Relaxed structures from a DFT study of SiH2OH adsorbed on Si-terminated hexagonal MoSi2(10-11)

They can include metastable forms and reference structures, such as a clean host or a free molecule. Learned potentials proposed many of the starting structures, and made any amorphous part.

A slab (H3Mo18OSi43), relaxed in rev-vdW-DF2 with the first 27 atoms held:
65
Lattice="10.3614 0 0 -1.1248 10.3002 0 0 0 22.5" pbc="T T F"
Si 4.466 0.665 6
Si 9.451 2.389 6.018
Si 7.545 4.098 6
Si 2.169 5.822 6.018
Si 0.262 7.532 6
Si 5.248 9.255 6.018
Si 1.502 1.751 6.596
Si 4.58 5.184 6.596
Si 7.659 8.617 6.596
Si 7.383 1.099 7.139
Mo 5.476 2.832 7.148
Si 0.1 4.532 7.139
Mo 8.555 6.265 7.148
Si 3.179 7.965 7.139
Mo 1.273 9.699 7.148
Mo 9.818 0.487 7.717
Mo 2.536 3.92 7.717
Mo 5.614 7.354 7.717
Si 3.408 1.566 8.296
Mo 8.417 3.292 8.287
Si 6.487 4.999 8.296
Mo 1.134 6.726 8.287
Si -0.796 8.433 8.296
Mo 4.213 10.159 8.287
Si 0.491 2.657 8.839
Si 3.57 6.09 8.839
Si 6.649 9.524 8.839
Si 1.39 0.372 9.358
Si 6.347 2.103 9.432
Si 4.458 3.795 9.395
Si 9.444 5.546 9.413
Si 7.543 7.236 9.374
Si 2.166 8.954 9.41
Si 8.735 1.494 10.053
Si 1.51 4.909 10.078
Si 4.59 8.327 10.062
Mo 2.354 2.527 10.531
Mo 5.425 5.971 10.483
Mo 8.485 9.443 10.501
Si 4.235 0.814 10.631
Si 7.35 4.264 10.58
Si 0.069 7.686 10.562
Mo 9.793 3.666 11.107
Mo 6.706 0.199 11.18
Mo 2.511 7.043 11.203
Mo 8.329 6.491 11.609
Mo 0.997 9.859 11.573
Mo 5.356 3.031 11.673
Si 0.214 1.301 11.791
Si 3.426 4.663 11.854
Si 6.439 8.138 11.865
Si 0.356 5.876 12.233
Si 3.408 9.19 12.236
Si 7.856 2.503 12.272
Si 1.399 3.579 12.789
Si 6.301 5.189 12.837
Si 4.578 6.858 12.834
Si 9.341 8.566 12.807
Si 8.761 0.066 12.886
Si 2.269 1.451 13.115
H 4.754 2.209 13.305
Si 5.942 1.039 13.373
O 3.711 9.944 13.902
H 2.883 10.13 14.404
H 6.52 1.339 14.714

A slab (H3Mo18OSi43), relaxed in rev-vdW-DF2 with the first 27 atoms held:
65
Lattice="10.3614 0 0 -1.1248 10.3002 0 0 0 22.5" pbc="T T F"
Si 4.466 0.665 6
Si 9.451 2.389 6.018
Si 7.545 4.098 6
Si 2.169 5.822 6.018
Si 0.262 7.532 6
Si 5.248 9.255 6.018
Si 1.502 1.751 6.596
Si 4.58 5.184 6.596
Si 7.659 8.617 6.596
Si 7.383 1.099 7.139
Mo 5.476 2.832 7.148
Si 0.1 4.532 7.139
Mo 8.555 6.265 7.148
Si 3.179 7.965 7.139
Mo 1.273 9.699 7.148
Mo 9.818 0.487 7.717
Mo 2.536 3.92 7.717
Mo 5.614 7.354 7.717
Si 3.408 1.566 8.296
Mo 8.417 3.292 8.287
Si 6.487 4.999 8.296
Mo 1.134 6.726 8.287
Si -0.796 8.433 8.296
Mo 4.213 10.159 8.287
Si 0.491 2.657 8.839
Si 3.57 6.09 8.839
Si 6.649 9.524 8.839
Si 1.375 0.381 9.354
Si 6.36 2.097 9.429
Si 4.472 3.799 9.376
Si 9.446 5.536 9.424
Si 7.554 7.236 9.375
Si 2.162 8.97 9.434
Si 4.583 8.331 10.047
Si 8.772 1.477 10.08
Si 1.491 4.907 10.078
Mo 2.345 2.546 10.474
Mo 5.429 5.984 10.482
Mo 8.519 9.42 10.484
Si 4.272 0.817 10.643
Si 7.352 4.265 10.579
Si 0.075 7.699 10.588
Mo 6.728 0.186 11.163
Mo 9.781 3.633 11.175
Mo 2.506 7.05 11.162
Mo 5.262 3.042 11.615
Mo 8.344 6.48 11.62
Mo 1.049 9.911 11.643
Si 0.322 1.298 11.834
Si 3.389 4.695 11.848
Si 6.449 8.133 11.823
Si 7.664 2.413 12.225
Si 0.4 5.839 12.22
Si 3.484 9.213 12.294
Si 8.791 0.068 12.814
Si 3.183 1.797 12.822
Si 1.466 3.479 12.825
Si 6.329 5.145 12.823
Si 4.576 6.821 12.819
Si 9.263 8.576 12.83
Si 1.361 9.29 14.06
O 3.257 9.482 14.099
H 1.322 7.896 14.618
H 3.81 8.938 14.698
H 0.998 10.193 15.198

A slab (H3Mo18OSi43), relaxed in rev-vdW-DF2 with the first 27 atoms held:
65
Lattice="10.3614 0 0 -1.1248 10.3002 0 0 0 22.5" pbc="T T F"
Si 4.466 0.665 6
Si 9.451 2.389 6.018
Si 7.545 4.098 6
Si 2.169 5.822 6.018
Si 0.262 7.532 6
Si 5.248 9.255 6.018
Si 1.502 1.751 6.596
Si 4.58 5.184 6.596
Si 7.659 8.617 6.596
Si 7.383 1.099 7.139
Mo 5.476 2.832 7.148
Si 0.1 4.532 7.139
Mo 8.555 6.265 7.148
Si 3.179 7.965 7.139
Mo 1.273 9.699 7.148
Mo 9.818 0.487 7.717
Mo 2.536 3.92 7.717
Mo 5.614 7.354 7.717
Si 3.408 1.566 8.296
Mo 8.417 3.292 8.287
Si 6.487 4.999 8.296
Mo 1.134 6.726 8.287
Si -0.796 8.433 8.296
Mo 4.213 10.159 8.287
Si 0.491 2.657 8.839
Si 3.57 6.09 8.839
Si 6.649 9.524 8.839
Si 1.393 0.37 9.368
Si 6.371 2.094 9.424
Si 4.464 3.813 9.374
Si 9.439 5.533 9.421
Si 7.546 7.237 9.369
Si 2.167 8.971 9.412
Si 8.772 1.475 10.051
Si 1.481 4.905 10.076
Si 4.564 8.339 10.073
Mo 2.372 2.55 10.518
Mo 5.426 5.981 10.486
Mo 8.496 9.425 10.484
Si 4.265 0.846 10.62
Si 7.349 4.268 10.617
Si 0.064 7.688 10.561
Mo 6.698 0.185 11.149
Mo 9.78 3.622 11.145
Mo 2.49 7.061 11.164
Mo 8.35 6.5 11.604
Mo 1.029 9.879 11.591
Mo 5.3 3.092 11.694
Si 0.26 1.264 11.85
Si 3.351 4.705 11.845
Si 6.471 8.16 11.835
Si 7.74 2.329 12.202
Si 0.371 5.855 12.235
Si 3.443 9.255 12.208
Si 1.391 3.519 12.815
Si 4.499 6.928 12.813
Si 9.374 8.595 12.817
Si 8.753 0.015 12.869
Si 6.344 5.458 12.859
Si 2.693 1.549 12.988
H 5.731 3.857 13.298
Si 4.71 2.251 14.055
H 5.957 0.387 14.192
O 5.575 1.049 14.803
H 4.388 3.161 15.192

A slab (H3Mo18OSi43), relaxed in rev-vdW-DF2 with the first 27 atoms held:
65
Lattice="10.3614 0 0 -1.1248 10.3002 0 0 0 22.5" pbc="T T F"
Si 4.466 0.665 6
Si 9.451 2.389 6.018
Si 7.545 4.098 6
Si 2.169 5.822 6.018
Si 0.262 7.532 6
Si 5.248 9.255 6.018
Si 1.502 1.751 6.596
Si 4.58 5.184 6.596
Si 7.659 8.617 6.596
Si 7.383 1.099 7.139
Mo 5.476 2.832 7.148
Si 0.1 4.532 7.139
Mo 8.555 6.265 7.148
Si 3.179 7.965 7.139
Mo 1.273 9.699 7.148
Mo 9.818 0.487 7.717
Mo 2.536 3.92 7.717
Mo 5.614 7.354 7.717
Si 3.408 1.566 8.296
Mo 8.417 3.292 8.287
Si 6.487 4.999 8.296
Mo 1.134 6.726 8.287
Si -0.796 8.433 8.296
Mo 4.213 10.159 8.287
Si 0.491 2.657 8.839
Si 3.57 6.09 8.839
Si 6.649 9.524 8.839
Si 7.54 7.253 9.345
Si 1.387 0.366 9.377
Si 6.367 2.101 9.419
Si 4.468 3.803 9.374
Si 9.448 5.52 9.426
Si 2.152 8.973 9.418
Si 8.775 1.478 10.089
Si 1.492 4.916 10.095
Si 4.562 8.344 10.07
Mo 2.341 2.552 10.474
Mo 5.446 5.988 10.491
Mo 8.505 9.412 10.475
Si 4.267 0.829 10.573
Si 7.351 4.263 10.589
Si 0.063 7.663 10.648
Mo 2.533 7.081 11.121
Mo 6.704 0.204 11.173
Mo 9.787 3.62 11.187
Mo 5.246 3.033 11.61
Mo 8.306 6.495 11.621
Mo 1.064 9.901 11.61
Si 6.463 8.174 11.824
Si 0.321 1.263 11.857
Si 3.339 4.697 11.86
Si 7.666 2.411 12.228
Si 3.463 9.296 12.226
Si 0.328 5.809 12.338
Si 8.757 0.041 12.824
Si 3.219 1.715 12.811
Si 1.496 3.412 12.839
Si 4.53 6.967 12.774
Si 9.346 8.655 12.836
Si 6.015 5.084 12.87
H 0.777 6.143 13.733
Si 7.982 6.067 14.044
H 9.08 4.142 14.422
O 8.722 4.887 14.942
H 7.524 7.002 15.113
